Relaxed surfaces of ZrN2Zn (P63mc)

Miller indices refer to the conventional cell with roughly a = 3.3 Å, c = 10.5 Å. A slab's termination, or an adsorbate's site, needn't be the most stable one. Unless it was free, the lattice is the bulk crystal's, which may come from another functional.

A (10-10) slab (16 N, 8 Zn and 8 Zr atoms), relaxed in r2SCAN:
32
Lattice="3.2854 0 0 0 10.5197 0 0 0 26.3808" pbc="T T F"
N 0 9.622 7.545
Zn 0 7.77 7.808
N 1.643 6.702 8.478
Zr 1.643 10.425 8.459
Zr 0 5.496 9.438
N 0 1.329 9.491
Zn 1.643 2.416 9.961
N 1.643 4.316 10.164
N 1.643 9.554 10.375
Zn 1.643 7.656 10.451
N 0 6.551 11.224
Zr 0 0.092 11.296
Zr 1.643 5.042 12.233
N 1.643 1.225 12.423
Zn 0 2.24 13.218
N 0 4.163 13.155
Zn 0 7.5 13.163
N 0 9.423 13.226
N 1.643 6.484 13.958
Zr 1.643 10.302 14.148
Zr 0 5.352 15.085
N 0 1.291 15.157
Zn 1.643 2.396 15.93
N 1.643 4.294 16.006
N 1.643 9.575 16.217
Zn 1.643 7.676 16.42
Zr 0 0.236 16.943
N 0 6.588 16.89
N 1.643 1.442 17.903
Zr 1.643 5.165 17.921
Zn 0 2.511 18.573
N 0 4.362 18.836

A (10-10) slab (16 N, 8 Zn and 8 Zr atoms), relaxed in r2SCAN:
32
Lattice="3.2854 0 0 0 10.5197 0 0 0 27.3292" pbc="T T F"
N 1.643 6.578 7.64
Zn 1.643 8.252 8.296
Zr 0 5.65 8.49
N 1.643 9.789 9.242
N 1.643 4.253 9.268
Zn 1.643 2.604 9.984
Zr 0 10.327 10.34
N 0 6.426 10.44
Zr 1.643 5.235 11.196
N 1.643 1.263 11.27
N 0 4.129 12.241
Zn 0 7.487 12.157
N 0 9.409 12.203
Zn 0 2.217 12.38
N 1.643 6.459 13.203
Zr 1.643 10.332 13.282
Zr 0 5.072 14.047
N 0 1.199 14.127
Zn 1.643 7.477 14.949
N 1.643 4.149 15.126
N 1.643 9.389 15.088
Zn 1.643 2.228 15.172
N 0 6.522 16.059
Zr 0 10.495 16.133
N 1.643 1.166 16.889
Zr 1.643 5.067 16.989
Zn 0 7.864 17.346
N 0 4.529 18.088
N 0 9.513 18.062
Zr 1.643 0.391 18.839
Zn 0 2.992 19.033
N 0 1.318 19.69

A (21-30) slab (40 N, 20 Zn and 20 Zr atoms), relaxed in r2SCAN:
80
Lattice="8.6922 0 0 0 10.5197 0 0 0 25.7539" pbc="T T F"
N 0.18 9.717 7.396
Zn 0.776 7.991 7.48
N 1.886 6.574 7.938
Zr 1.822 0.319 8.058
N 3.603 1.4 8.389
N 5.409 4.314 8.443
Zr 3.607 5.349 8.374
N 5.685 9.466 8.539
Zn 5.175 2.475 8.696
Zn 5.888 7.668 8.927
Zr 7.523 10.321 8.894
N 7.458 6.61 9.218
N 0.648 1.3 9.382
Zr 0.579 5.601 9.422
N 2.425 4.319 9.623
N 2.477 9.581 9.567
Zn 2.582 7.673 9.681
Zn 2.466 2.398 9.807
Zr 4.461 10.475 9.774
N 4.331 6.563 9.936
N 6.238 1.333 10.2
Zr 6.229 5.078 10.152
Zn 8.021 2.323 10.582
N 8.115 4.245 10.668
N 8.096 9.508 10.704
Zn 8.003 7.604 10.956
N 1.262 6.629 11.091
Zr 1.285 10.493 11.11
N 3.075 1.328 11.529
Zr 3.114 5.165 11.496
Zn 4.937 2.286 11.724
N 4.97 4.23 11.795
N 4.986 9.475 11.751
Zn 5.013 7.549 11.897
Zr 6.826 10.463 12.185
N 6.821 6.567 12.295
N 8.691 1.277 12.561
Zr 8.626 5.155 12.59
Zn 1.843 2.295 12.886
N 1.844 4.224 12.872
Zn 1.882 7.555 12.868
N 1.882 9.484 12.881
N 3.727 6.536 13.193
Zr 3.792 10.415 13.164
N 5.596 1.307 13.459
Zr 5.592 5.203 13.569
Zn 7.405 2.289 13.857
N 7.431 4.215 14.003
Zn 7.481 7.546 14.03
N 7.448 9.49 13.959
N 0.65 6.587 14.225
Zr 0.611 10.425 14.257
Zr 2.44 5.233 14.643
N 2.464 1.369 14.663
Zn 4.414 2.345 14.797
N 4.322 4.248 15.05
N 4.302 9.505 15.085
Zn 4.396 7.582 15.172
N 6.179 6.593 15.554
Zr 6.189 10.338 15.602
N 8.087 1.304 15.818
Zn 1.259 7.658 15.947
Zr 7.956 5.215 15.98
Zn 1.143 2.413 16.073
N 1.301 9.578 16.131
N 1.249 4.321 16.187
Zr 3.146 0.341 16.332
N 3.077 6.56 16.371
N 4.959 1.35 16.536
Zn 6.529 2.408 16.827
Zr 4.894 5.061 16.86
Zn 7.242 7.735 17.057
N 6.732 4.206 17.215
N 7.009 9.574 17.311
Zr 0.118 0.089 17.38
N 0.122 6.66 17.365
Zr 1.903 5.579 17.696
N 1.839 1.314 17.816
Zn 2.949 2.731 18.274
N 3.546 4.457 18.358

A (11-20) slab (28 N, 14 Zn and 14 Zr atoms), relaxed in r2SCAN:
56
Lattice="5.6904 0 0 0 10.5197 0 0 0 24.8561" pbc="T T F"
N 2.668 4.416 7.344
N 3.023 9.676 7.344
Zn 2.05 2.714 7.392
Zn 3.641 7.974 7.392
Zr 4.781 0.251 7.699
N 0.861 1.36 7.672
Zr 0.91 5.511 7.699
N 4.829 6.62 7.672
Zr 3.721 5.177 8.961
Zr 1.969 10.437 8.961
N 5.682 4.28 9.052
N 0.008 9.539 9.052
N 3.843 1.272 9.204
N 1.847 6.532 9.204
Zn 0.017 2.356 9.326
Zn 5.673 7.615 9.326
N 2.839 4.208 10.743
N 2.851 9.467 10.743
N 0.969 1.291 10.828
Zn 2.824 2.27 10.804
Zr 0.94 5.15 10.816
N 4.721 6.551 10.828
Zn 2.867 7.529 10.804
Zr 4.751 10.41 10.816
N 3.82 1.237 12.428
Zn 0.025 2.246 12.428
N 5.661 4.177 12.428
Zr 3.779 5.169 12.428
N 1.87 6.497 12.428
Zn 5.665 7.506 12.428
N 0.029 9.437 12.428
Zr 1.912 10.428 12.428
N 0.969 1.291 14.028
Zr 0.94 5.15 14.04
N 4.721 6.551 14.028
Zr 4.751 10.41 14.04
Zn 2.824 2.27 14.052
N 2.839 4.208 14.113
Zn 2.867 7.529 14.052
N 2.851 9.467 14.113
Zn 0.017 2.356 15.53
Zn 5.673 7.615 15.53
N 3.843 1.272 15.652
N 1.847 6.532 15.652
N 5.682 4.28 15.804
N 0.008 9.539 15.804
Zr 3.721 5.177 15.895
Zr 1.969 10.437 15.895
Zr 4.781 0.251 17.157
N 0.861 1.36 17.184
Zr 0.91 5.511 17.157
N 4.829 6.62 17.184
Zn 2.05 2.714 17.464
N 2.668 4.416 17.512
Zn 3.641 7.974 17.464
N 3.023 9.676 17.512
